Relaxed structures: I4/mmm In(101) on Fm-3m Fe3Si(100)

5 cells of In(101) on 3 of Fe3Si(100), with [1-3-1] along [001]; the film is strained by +1.3% and −2.3% in the plane and +1.1% along its normal. The learned potential PET-MAD placed the film on the substrate, for up to three pairs of terminations. DFT then relaxed up to 6 Å on each side of the interface, with the rest of the substrate held and the rest of the film rigid, and the same atoms of each slab alone.

The interface (Fe45In25Si15), relaxed in r2SCAN+rVV10:
85
Lattice="3.9658 3.9658 0 -7.9316 3.9658 0 0 0 40.32" pbc="T T F"
Si 0 0 7.396
Fe -1.983 1.983 7.396
Fe 1.983 1.983 7.396
Si -3.966 3.966 7.396
Si 0 3.966 7.396
Fe -1.983 5.949 7.396
Fe -3.966 1.983 8.798
Fe 0 1.983 8.798
Fe -5.949 3.966 8.798
Fe -1.983 3.966 8.798
Fe 1.983 3.966 8.798
Fe -3.966 5.949 8.798
Fe 0 0 10.2
Si -1.983 1.983 10.2
Si 1.983 1.983 10.2
Fe -3.966 3.966 10.2
Fe 0 3.966 10.2
Si -1.983 5.949 10.2
Fe -3.966 1.983 11.602
Fe 0 1.983 11.602
Fe -5.949 3.966 11.602
Fe -1.983 3.966 11.602
Fe 1.983 3.966 11.602
Fe -3.966 5.949 11.602
Si 0 0 13.005
Fe -1.983 1.983 13.005
Fe 1.983 1.983 13.005
Si -3.966 3.966 13.005
Si 0 3.966 13.005
Fe -1.983 5.949 13.005
Fe -3.966 1.983 14.407
Fe 0 1.983 14.407
Fe -5.949 3.966 14.407
Fe -1.983 3.966 14.407
Fe 1.983 3.966 14.407
Fe -3.966 5.949 14.407
Si -1.999 1.998 15.813
Fe -3.96 3.96 15.827
Fe -0.011 3.977 15.821
Si -5.943 5.941 15.814
Si -1.972 5.938 15.812
Fe -3.961 7.927 15.818
Fe -0.019 1.991 17.204
Fe -5.938 3.931 17.232
Fe 1.975 3.983 17.206
Fe -3.93 5.941 17.233
Fe -1.988 3.975 17.262
Fe -0.008 5.95 17.266
Fe 1.974 1.99 18.509
Si -0.004 0.012 18.581
Fe -1.959 1.961 18.635
Si -3.954 3.956 18.627
Si -0.012 3.967 18.595
Fe -1.986 5.952 18.726
Fe 0.108 1.972 20.139
Fe 1.995 3.854 20.135
Fe -5.968 4.14 20.132
Fe -4.14 5.985 20.122
Fe -3.872 1.99 20.192
Fe -2.024 3.884 20.193
In -2.259 6.232 21.971
In -1.606 1.587 22.152
In 1.978 1.994 22.199
In -0.147 4.084 22.224
In -3.828 3.839 22.279
In -2.838 6.59 24.918
In -1.211 0.979 25.023
In -0.446 4.227 25.134
In -6.014 5.791 25.1
In -3.625 3.421 25.161
In -3.063 1.678 27.748
In 0.109 2.471 27.748
In -5.443 4.058 27.748
In -2.27 4.851 27.748
In -4.65 7.23 27.748
In -1.718 2.985 30.41
In 1.455 3.778 30.41
In -7.27 4.571 30.41
In -4.097 5.364 30.41
In -0.925 6.158 30.41
In -1.162 1.139 33.13
In -3.542 3.519 33.13
In -0.369 4.312 33.13
In -5.921 5.898 33.13
In -2.749 6.691 33.13

The strained slab of I4/mmm In(101) alone (In25), relaxed in r2SCAN+rVV10:
25
Lattice="3.9658 3.9658 0 -7.9316 3.9658 0 0 0 24" pbc="T T F"
In -1.86 2.818 6.57
In 1.313 3.61 6.569
In -7.411 4.403 6.568
In -4.24 5.196 6.57
In -1.067 5.991 6.569
In -1.25 1.073 9.273
In -3.63 3.454 9.273
In -0.457 4.247 9.273
In -6.01 5.833 9.273
In -2.837 6.626 9.273
In -3.125 1.636 11.988
In 0.048 2.429 11.988
In 3.221 3.222 11.988
In -5.504 4.015 11.988
In -2.332 4.809 11.988
In -1.779 2.943 14.65
In 1.394 3.736 14.65
In -7.331 4.529 14.65
In -4.159 5.322 14.65
In -0.986 6.115 14.65
In -1.223 1.097 17.371
In -3.603 3.476 17.371
In -0.43 4.27 17.371
In -5.982 5.856 17.371
In -2.81 6.649 17.371

The interface (Fe45In25Si15), relaxed in r2SCAN+rVV10:
85
Lattice="3.9658 3.9658 0 -7.9316 3.9658 0 0 0 40.32" pbc="T T F"
Fe -3.966 1.983 7.302
Fe 0 1.983 7.302
Fe -5.949 3.966 7.302
Fe -1.983 3.966 7.302
Fe 1.983 3.966 7.302
Fe -3.966 5.949 7.302
Fe 0 0 8.704
Si -1.983 1.983 8.704
Si 1.983 1.983 8.704
Fe -3.966 3.966 8.704
Fe 0 3.966 8.704
Si -1.983 5.949 8.704
Fe -3.966 1.983 10.106
Fe 0 1.983 10.106
Fe -5.949 3.966 10.106
Fe -1.983 3.966 10.106
Fe 1.983 3.966 10.106
Fe -3.966 5.949 10.106
Si 0 0 11.508
Fe -1.983 1.983 11.508
Fe 1.983 1.983 11.508
Si -3.966 3.966 11.508
Si 0 3.966 11.508
Fe -1.983 5.949 11.508
Fe -3.966 1.983 12.91
Fe 0 1.983 12.91
Fe -5.949 3.966 12.91
Fe -1.983 3.966 12.91
Fe 1.983 3.966 12.91
Fe -3.966 5.949 12.91
Fe 0 0 14.312
Si -1.983 1.983 14.312
Si 1.983 1.983 14.312
Fe -3.966 3.966 14.312
Fe 0 3.966 14.312
Si -1.983 5.949 14.312
Fe -0.001 1.982 15.718
Fe -5.951 3.966 15.715
Fe -1.985 3.967 15.713
Fe 1.985 3.962 15.713
Fe 0 5.947 15.716
Fe -3.97 5.951 15.718
Si 0.007 0.01 17.122
Fe -1.982 1.978 17.098
Fe 1.978 1.979 17.107
Si -3.976 3.962 17.114
Si -0.003 3.957 17.112
Fe -1.986 5.952 17.099
Fe -1.989 3.951 18.53
Fe 1.983 3.97 18.532
Fe -3.963 5.95 18.527
Fe -0.018 5.941 18.535
Fe 0.005 1.987 18.574
Fe -5.949 3.97 18.576
Si -2.015 1.969 19.811
Si -2.003 5.915 19.817
Si -5.911 5.983 19.834
Fe -3.945 3.959 19.931
Fe -0.011 3.98 19.938
Fe 3.944 3.951 19.951
In -5.8 3.828 22.126
In -0.181 2.166 22.153
In -2.54 4.591 22.341
In 0.584 5.437 22.326
In 2.952 3.009 22.437
In 0.867 0.891 24.99
In -4.728 2.496 24.985
In -1.511 3.242 25.014
In 1.629 4.078 25.078
In -3.893 5.629 25.059
In -0.994 1.436 27.798
In 2.178 2.23 27.798
In -3.374 3.816 27.798
In -0.201 4.609 27.798
In -2.581 6.989 27.798
In -2.821 1.95 30.46
In 0.351 2.743 30.46
In 3.524 3.536 30.46
In -5.201 4.33 30.46
In -2.028 5.123 30.46
In -4.645 2.484 33.181
In -1.472 3.277 33.181
In 1.7 4.07 33.181
In -7.025 4.863 33.181
In -3.852 5.656 33.181
